Relaxed structures from a DFT study of B on Ga's site next to a vacancy of Ga in GaAs (F-43m)

They can include metastable forms, forms that only their symmetry keeps from distorting, and reference structures, such as a clean host or a free molecule. Many lattices were held, and may come from another functional. Learned potentials proposed many of the starting structures, and made any amorphous part.

A supercell with the defect (32 As, 1 B and 30 Ga atoms, charge -3), relaxed in r2SCAN:
63
Lattice="0 0 -11.3358 11.3362 0 0 0 -11.3362 0" pbc="T T T"
Ga 2.791 -8.539 -11.253
Ga 8.622 -2.748 -11.32
As 1.276 -10.006 -10.059
As 10.044 -1.24 -10.063
As 7.116 -4.221 -9.954
As 4.17 -1.398 -9.965
As 7.105 -9.927 -9.92
As 4.264 -7.064 -9.92
As 9.922 -7.076 -9.949
As 1.391 -4.208 -9.933
Ga 2.761 -11.224 -8.569
Ga 11.225 -2.757 -8.575
Ga 0.07 -8.536 -8.544
Ga 5.674 -8.509 -8.512
Ga 8.502 -5.665 -8.522
Ga 2.807 -5.642 -8.522
Ga 5.638 -2.806 -8.533
Ga 8.548 -0.084 -8.544
As 9.929 -9.955 -7.079
As 4.255 -9.921 -7.076
As 1.406 -7.052 -7.062
As 7.095 -7.095 -7.08
As 9.917 -4.251 -7.089
As 4.212 -4.231 -7.07
As 1.399 -1.398 -7.13
As 7.097 -1.429 -7.057
Ga 5.687 -11.325 -5.652
Ga 2.818 -8.501 -5.661
Ga 8.517 -8.529 -5.656
Ga 5.653 -5.666 -5.678
Ga 11.32 -5.632 -5.62
Ga 2.76 -2.793 -5.641
Ga 8.553 -2.84 -5.611
Ga 0.006 -0.056 -5.616
As 4.245 -1.405 -4.252
As 7.143 -9.969 -4.202
As 1.405 -9.919 -4.23
As 4.226 -7.065 -4.236
As 9.941 -7.117 -4.228
As 7.079 -4.26 -4.243
As 1.265 -4.115 -4.131
As 10.082 -1.589 -4.081
Ga 5.664 -8.523 -2.814
Ga 2.773 -5.621 -2.82
Ga 8.563 -5.632 -2.836
B 0.063 -2.864 -2.846
Ga 5.662 -2.823 -2.825
Ga 2.7 -0.134 -2.802
Ga 8.658 -11.326 -2.722
Ga 11.261 -8.593 -2.736
As 10.072 -4.09 -1.578
As 1.074 -1.505 -1.556
As 4.182 -9.955 -1.421
As 1.418 -7.108 -1.412
As 7.13 -7.087 -1.404
As 4.235 -4.237 -1.404
As 7.103 -1.415 -1.416
As 10.133 -10.12 -1.197
Ga 8.589 -8.587 -0.075
Ga 0.002 -5.622 -0.054
Ga 2.683 -2.757 -0.147
Ga 5.656 -11.331 -0.007
Ga 5.688 -5.655 -0.014

A supercell with the defect (32 As, 1 B and 30 Ga atoms, charge -3), relaxed in HSE06:
63
Lattice="0 0 -11.3358 11.3362 0 0 0 -11.3362 0" pbc="T T T"
Ga 2.787 -8.544 -11.251
Ga 8.629 -2.744 -11.323
As 1.264 -10.013 -10.066
As 10.053 -1.228 -10.072
As 9.923 -7.074 -9.95
As 7.119 -4.218 -9.956
As 4.169 -1.398 -9.965
As 7.105 -9.924 -9.919
As 4.261 -7.064 -9.92
As 1.392 -4.207 -9.932
Ga 2.757 -11.223 -8.572
Ga 11.224 -2.752 -8.578
Ga 0.069 -8.538 -8.545
Ga 5.673 -8.507 -8.512
Ga 8.502 -5.664 -8.523
Ga 2.807 -5.642 -8.52
Ga 5.639 -2.806 -8.534
Ga 8.551 -0.084 -8.547
As 9.927 -9.954 -7.078
As 4.253 -9.92 -7.079
As 1.405 -7.053 -7.062
As 7.094 -7.092 -7.08
As 4.212 -4.229 -7.068
As 9.918 -4.25 -7.091
As 1.397 -1.397 -7.129
As 7.099 -1.428 -7.059
Ga 5.686 -11.326 -5.652
Ga 2.818 -8.502 -5.661
Ga 8.516 -8.528 -5.656
Ga 5.654 -5.665 -5.676
Ga 11.321 -5.63 -5.619
Ga 2.757 -2.792 -5.637
Ga 8.556 -2.838 -5.612
Ga 0.005 -0.056 -5.613
As 4.244 -1.405 -4.25
As 7.143 -9.969 -4.201
As 1.406 -9.919 -4.229
As 4.226 -7.065 -4.236
As 9.941 -7.117 -4.228
As 7.081 -4.258 -4.244
As 1.26 -4.11 -4.126
As 10.087 -1.595 -4.075
Ga 5.664 -8.524 -2.812
Ga 2.772 -5.62 -2.82
Ga 8.564 -5.63 -2.835
B 0.057 -2.869 -2.848
Ga 5.663 -2.825 -2.825
Ga 2.695 -0.138 -2.797
Ga 8.661 -11.328 -2.719
Ga 11.259 -8.597 -2.733
As 10.078 -4.086 -1.584
As 1.061 -1.51 -1.558
As 4.181 -9.957 -1.42
As 1.418 -7.108 -1.412
As 7.132 -7.087 -1.405
As 4.236 -4.237 -1.404
As 7.103 -1.415 -1.416
As 10.143 -10.131 -1.187
Ga 8.595 -8.591 -0.077
Ga 0.005 -5.62 -0.054
Ga 2.682 -2.756 -0.149
Ga 5.658 -11.331 -0.005
Ga 5.689 -5.656 -0.012

A supercell with the defect (32 As, 1 B and 30 Ga atoms, charge -3), relaxed in PBEsol:
63
Lattice="0 0 -11.3358 11.3362 0 0 0 -11.3362 0" pbc="T T T"
Ga 8.634 -2.738 -11.323
Ga 2.786 -8.542 -11.25
As 1.236 -10.017 -10.092
As 10.069 -1.194 -10.1
As 7.121 -4.213 -9.958
As 4.161 -1.391 -9.969
As 7.107 -9.925 -9.918
As 4.262 -7.062 -9.921
As 9.919 -7.073 -9.949
As 1.388 -4.201 -9.936
Ga 2.746 -11.212 -8.582
Ga 11.217 -2.741 -8.59
Ga 0.067 -8.537 -8.544
Ga 5.673 -8.506 -8.512
Ga 8.497 -5.663 -8.521
Ga 2.804 -5.638 -8.523
Ga 5.634 -2.803 -8.537
Ga 8.555 -0.083 -8.548
As 9.928 -9.955 -7.076
As 4.249 -9.92 -7.084
As 1.404 -7.052 -7.065
As 7.095 -7.095 -7.077
As 4.209 -4.227 -7.069
As 9.916 -4.243 -7.1
As 1.395 -1.393 -7.138
As 7.102 -1.43 -7.062
Ga 5.689 -11.323 -5.654
Ga 2.819 -8.5 -5.662
Ga 5.652 -5.664 -5.677
Ga 8.516 -8.53 -5.65
Ga 11.318 -5.627 -5.62
Ga 2.754 -2.788 -5.64
Ga 8.556 -2.839 -5.61
Ga 0.006 -0.058 -5.612
As 4.244 -1.404 -4.251
As 7.151 -9.977 -4.19
As 1.406 -9.919 -4.229
As 4.227 -7.066 -4.234
As 9.949 -7.126 -4.22
As 7.082 -4.262 -4.243
As 1.258 -4.108 -4.127
As 10.09 -1.599 -4.071
Ga 5.665 -8.526 -2.808
Ga 2.77 -5.62 -2.823
Ga 8.565 -5.636 -2.835
B 0.055 -2.873 -2.846
Ga 5.662 -2.826 -2.828
Ga 2.693 -0.139 -2.798
Ga 8.675 -11.332 -2.705
Ga 11.26 -8.612 -2.719
As 10.074 -4.086 -1.585
As 1.036 -1.495 -1.554
As 4.176 -9.959 -1.418
As 1.417 -7.11 -1.413
As 7.143 -7.098 -1.397
As 4.231 -4.234 -1.404
As 7.103 -1.416 -1.417
As 10.183 -10.173 -1.145
Ga 2.677 -2.747 -0.152
Ga 8.609 -8.606 -0.072
Ga 0.002 -5.621 -0.054
Ga 5.658 -11.33 -0.006
Ga 5.693 -5.656 -0.016

A supercell with the defect (32 As, 1 B and 30 Ga atoms, charge -3), relaxed in RPBE:
63
Lattice="0 0 -11.3358 11.3362 0 0 0 -11.3362 0" pbc="T T T"
Ga 8.641 -2.735 -11.322
Ga 2.78 -8.547 -11.246
As 1.219 -10.041 -10.116
As 10.089 -1.18 -10.117
As 9.921 -7.075 -9.951
As 7.125 -4.209 -9.959
As 4.161 -1.391 -9.967
As 7.111 -9.923 -9.918
As 4.26 -7.062 -9.92
As 1.389 -4.198 -9.934
Ga 2.74 -11.207 -8.588
Ga 0.07 -8.547 -8.554
Ga 11.213 -2.737 -8.594
Ga 8.562 -0.089 -8.556
Ga 5.674 -8.505 -8.513
Ga 8.497 -5.665 -8.523
Ga 2.803 -5.637 -8.522
Ga 5.632 -2.803 -8.539
As 9.929 -9.956 -7.077
As 4.248 -9.92 -7.085
As 1.402 -7.056 -7.067
As 7.096 -7.095 -7.076
As 4.208 -4.226 -7.066
As 9.917 -4.242 -7.101
As 1.395 -1.394 -7.14
As 7.104 -1.431 -7.064
Ga 5.69 -11.321 -5.654
Ga 2.819 -8.499 -5.662
Ga 8.517 -8.53 -5.652
Ga 5.651 -5.664 -5.679
Ga 11.32 -5.627 -5.618
Ga 2.752 -2.787 -5.638
Ga 8.554 -2.837 -5.61
Ga 0.003 -0.061 -5.61
As 7.155 -9.976 -4.187
As 1.407 -9.918 -4.227
As 4.227 -7.064 -4.232
As 9.949 -7.128 -4.216
As 7.08 -4.263 -4.242
As 4.241 -1.401 -4.247
As 1.256 -4.101 -4.12
As 10.087 -1.602 -4.068
Ga 5.664 -8.525 -2.808
Ga 2.768 -5.617 -2.824
Ga 8.565 -5.635 -2.832
B 0.052 -2.865 -2.841
Ga 5.661 -2.826 -2.827
Ga 2.687 -0.14 -2.786
Ga 8.681 -11.329 -2.702
Ga 11.256 -8.619 -2.712
As 10.076 -4.082 -1.587
As 1.018 -1.483 -1.539
As 4.175 -9.957 -1.418
As 1.417 -7.111 -1.414
As 7.146 -7.102 -1.397
As 4.228 -4.231 -1.401
As 7.103 -1.416 -1.416
As 10.203 -10.195 -1.13
Ga 2.671 -2.736 -0.154
Ga 8.619 -8.615 -0.08
Ga 0.001 -5.619 -0.055
Ga 5.66 -11.328 -0.004
Ga 5.695 -5.655 -0.017
